Relaxed surfaces of Mg2HfSn2Se8 (C2/m)

Miller indices refer to the conventional cell with roughly a = 13.3 Å, b = 7.7 Å, c = 7.6 Å, beta = 125.5°. A slab's termination, or an adsorbate's site, needn't be the most stable one. Unless it was free, the lattice is the bulk crystal's, which may come from another functional.

A (001) slab (2 Hf, 4 Mg, 16 Se and 4 Sn atoms), relaxed in r2SCAN+rVV10 with the first 13 atoms held:
26
Lattice="7.6546 0 0 3.8273 6.6456 0 0 0 26.0899" pbc="T T F"
Mg 0 0 10.672
Hf 3.827 0 10.672
Sn 1.914 3.323 10.672
Sn 5.741 3.323 10.672
Se 3.827 2.194 12.247
Se 7.655 2.249 12.221
Se 5.759 5.556 12.23
Se 9.55 5.556 12.23
Mg 7.655 4.465 13.843
Se 7.655 0.09 15.439
Se 3.827 0.035 15.465
Se 5.759 3.374 15.457
Se 9.55 3.374 15.457
Mg 3.827 2.233 8.091
Se 1.902 1.014 9.012
Se 5.753 1.014 9.012
Se 3.827 4.524 8.976
Se 7.655 4.469 9.072
Hf 7.655 2.23 17.078
Mg 3.827 2.296 17.058
Sn 5.722 5.613 17.078
Sn 9.587 5.613 17.078
Se 1.902 1.191 18.578
Se 5.753 1.191 18.578
Se 7.655 4.446 18.603
Se 3.827 4.496 18.566

A (201) slab (4 Hf, 8 Mg, 32 Se and 8 Sn atoms), relaxed in r2SCAN+rVV10 with the first 19 atoms held:
52
Lattice="7.6546 0 0 3.8273 12.7041 0 0 0 29.0786" pbc="T T F"
Mg 3.827 5.758 12.477
Hf 7.655 5.758 12.477
Se 1.896 4.036 13.283
Se 5.759 4.036 13.283
Se 7.655 10.341 13.33
Se 3.827 10.402 13.335
Mg 7.655 2.285 14.136
Sn 5.741 8.637 14.136
Sn 9.568 8.637 14.136
Se 3.827 6.933 14.942
Se 7.655 6.872 14.937
Se 1.896 0.534 14.989
Se 5.759 0.534 14.989
Hf 3.827 11.516 15.795
Mg 7.655 11.516 15.795
Se 7.655 3.394 16.648
Se 5.723 9.794 16.601
Se 9.586 9.794 16.601
Se 3.827 3.456 16.653
Mg 3.827 3.004 8.044
Se 1.913 1.507 8.408
Se 5.742 1.507 8.408
Se 5.895 10.754 9.579
Se 9.414 10.754 9.579
Hf 7.655 12.634 9.552
Se 3.827 4.596 9.997
Se 7.655 4.558 9.994
Sn 1.884 2.826 10.838
Sn 5.771 2.826 10.838
Mg 7.655 9.329 10.879
Mg 3.827 11.391 10.864
Se 5.777 7.46 11.618
Se 9.532 7.46 11.618
Se 7.655 1.153 11.748
Se 3.827 1.103 11.818
Sn 1.946 1.698 17.535
Sn 5.709 1.698 17.535
Mg 3.827 8.078 17.575
Se 1.954 6.234 18.135
Se 5.701 6.234 18.135
Se 3.827 12.581 18.221
Se 7.655 12.658 18.205
Hf 3.827 4.461 19.2
Mg 7.655 4.537 19.175
Se 1.912 2.851 19.939
Se 5.742 2.851 19.939
Se 3.827 9.156 20.027
Se 7.655 9.278 20.317
Sn 5.83 7.427 20.44
Sn 9.479 7.427 20.44
Se 3.827 5.827 21.501
Se 7.655 5.817 21.536

A (100) slab (2 Hf, 4 Mg, 16 Se and 4 Sn atoms), relaxed in r2SCAN+rVV10 with the first 13 atoms held:
26
Lattice="7.6546 0 0 0 7.698 0 0 0 23.2669" pbc="T T F"
Se 3.827 7.643 10.215
Se 0 7.696 10.246
Sn 1.914 1.883 10.253
Sn 5.741 1.883 10.253
Se 0 3.821 10.291
Se 3.827 3.767 10.26
Se 1.896 1.864 12.976
Se 5.759 1.864 12.976
Hf 0 3.765 12.991
Mg 3.827 3.765 12.991
Se 1.896 5.667 13.006
Se 5.759 5.667 13.006
Mg 0 7.614 12.991
Se 2.017 5.943 7.061
Se 5.638 5.943 7.061
Se 1.968 1.917 7.492
Se 5.686 1.917 7.492
Mg 3.827 4.042 7.594
Mg 0 7.544 7.579
Hf 3.827 7.64 7.662
Sn 1.984 5.655 15.604
Sn 5.671 5.655 15.604
Se 3.827 3.711 15.689
Se 0 3.762 15.739
Se 0 7.444 15.799
Se 3.827 7.308 16.403

A (11-1) slab (2 Hf, 4 Mg, 16 Se and 4 Sn atoms), relaxed in r2SCAN+rVV10 with the first 13 atoms held:
26
Lattice="7.6689 0 0 -0.069 7.7521 0 0 0 23.1801" pbc="T T F"
Se 7.649 0 10.239
Se 3.799 3.939 10.246
Se 7.591 3.927 10.233
Sn 1.855 5.845 10.243
Hf 5.69 5.845 10.243
Se 3.858 0.012 10.253
Se 1.831 5.852 12.929
Se 5.688 5.863 12.928
Mg 7.649 0.063 12.957
Se 1.871 2.014 12.985
Se 5.729 2.026 12.984
Mg 3.78 3.939 12.957
Sn 7.614 3.939 12.957
Se 2.246 1.906 6.934
Se 5.827 1.654 6.971
Se 1.864 5.976 7.528
Sn 3.922 0.041 7.631
Se 5.655 5.731 7.552
Mg 0.285 0.415 7.693
Mg 4.136 3.558 7.673
Hf 1.951 1.996 15.524
Sn 5.628 2.082 15.591
Se 3.634 4.016 15.64
Se 0.021 0.257 15.725
Se 7.593 3.888 15.809
Se 3.834 0.386 16.315

A (100) slab (4 Hf, 8 Mg, 32 Se and 8 Sn atoms), relaxed in r2SCAN+rVV10:
52
Lattice="7.6546 0 0 0 15.396 0 0 0 26.0273" pbc="T T F"
Se 0 3.784 7.211
Se 3.827 7.395 7.545
Se 3.827 3.76 7.58
Se 0 7.431 7.577
Sn 1.824 5.5 7.894
Sn 5.831 5.5 7.894
Se 2.029 13.402 9.818
Se 5.625 13.402 9.818
Mg 0 7.621 10.237
Hf 3.827 7.607 10.193
Se 1.95 1.598 10.286
Se 5.704 1.598 10.286
Mg 3.827 3.567 10.274
Se 1.966 9.497 10.263
Se 5.689 9.497 10.263
Mg 3.827 11.561 10.331
Mg 0 14.924 10.386
Se 1.947 5.649 10.483
Se 5.707 5.649 10.483
Hf 3.827 15.055 10.577
Se 0 11.458 12.879
Sn 1.89 1.657 13.001
Sn 5.765 1.657 13.001
Se 3.827 3.507 13.049
Se 0 7.622 12.979
Se 3.827 7.555 12.957
Sn 1.937 9.472 13.026
Sn 5.717 9.472 13.026
Se 3.827 11.396 12.992
Se 0 15.129 13.035
Se 0 3.574 13.07
Se 3.827 15.067 13.148
Hf 0 11.47 15.45
Se 1.88 5.481 15.544
Se 5.775 5.481 15.544
Mg 3.827 11.601 15.642
Se 1.877 9.531 15.741
Se 5.778 9.531 15.741
Mg 0 14.964 15.696
Se 1.861 1.632 15.764
Se 5.793 1.632 15.764
Hf 0 3.522 15.834
Mg 3.827 3.508 15.79
Mg 0 7.563 15.754
Se 1.798 13.123 16.21
Se 5.857 13.123 16.21
Sn 2.004 5.629 18.133
Sn 5.651 5.629 18.133
Se 0 7.369 18.447
Se 0 3.734 18.483
Se 3.827 3.698 18.451
Se 3.827 7.345 18.817

A (11-1) slab (4 Hf, 8 Mg, 32 Se and 8 Sn atoms), relaxed in r2SCAN+rVV10:
52
Lattice="7.6689 0 0 -0.1381 15.5041 0 0 0 25.8748" pbc="T T F"
Se 7.559 11.496 7.257
Se 3.753 7.929 7.507
Se 0.023 7.813 7.566
Se 3.684 11.501 7.557
Sn 5.75 9.742 7.827
Hf 1.713 9.797 7.952
Se 1.995 1.908 9.697
Se 5.621 1.855 9.672
Se 1.896 5.785 10.231
Mg 7.571 7.645 10.208
Sn 3.765 7.711 10.248
Mg 3.753 11.75 10.202
Se 5.656 13.742 10.239
Se 1.846 13.766 10.242
Mg 3.827 3.709 10.28
Se 5.619 5.767 10.252
Sn 3.806 0.23 10.448
Mg 7.659 0.413 10.37
Se 5.631 9.653 10.43
Se 1.8 9.701 10.479
Se 7.592 3.82 12.798
Se 3.793 3.811 12.91
Sn 1.871 5.75 12.935
Se 7.579 7.613 12.941
Se 3.731 11.83 12.933
Se 7.519 11.781 12.903
Sn 1.771 13.693 12.94
Hf 5.642 13.7 12.858
Se 7.655 0.127 12.964
Hf 5.669 5.743 13.017
Se 3.792 7.662 12.972
Se 3.856 0.119 13.077
Sn -0.027 3.709 15.427
Se 1.842 9.741 15.396
Se 5.68 9.789 15.445
Mg 3.789 3.526 15.505
Mg 7.621 0.23 15.595
Se 1.796 5.676 15.632
Se 5.654 5.701 15.635
Sn 7.545 11.732 15.627
Se 1.745 13.658 15.644
Se 5.691 13.676 15.622
Mg 7.558 7.692 15.672
Mg 3.74 11.798 15.667
Se 1.785 2.03 16.178
Se 5.827 2.084 16.203
Hf 1.929 9.646 17.923
Sn 5.56 9.701 18.048
Se -0.043 7.942 18.318
Se 3.619 11.63 18.309
Se 7.558 11.514 18.368
Se 3.752 7.947 18.618
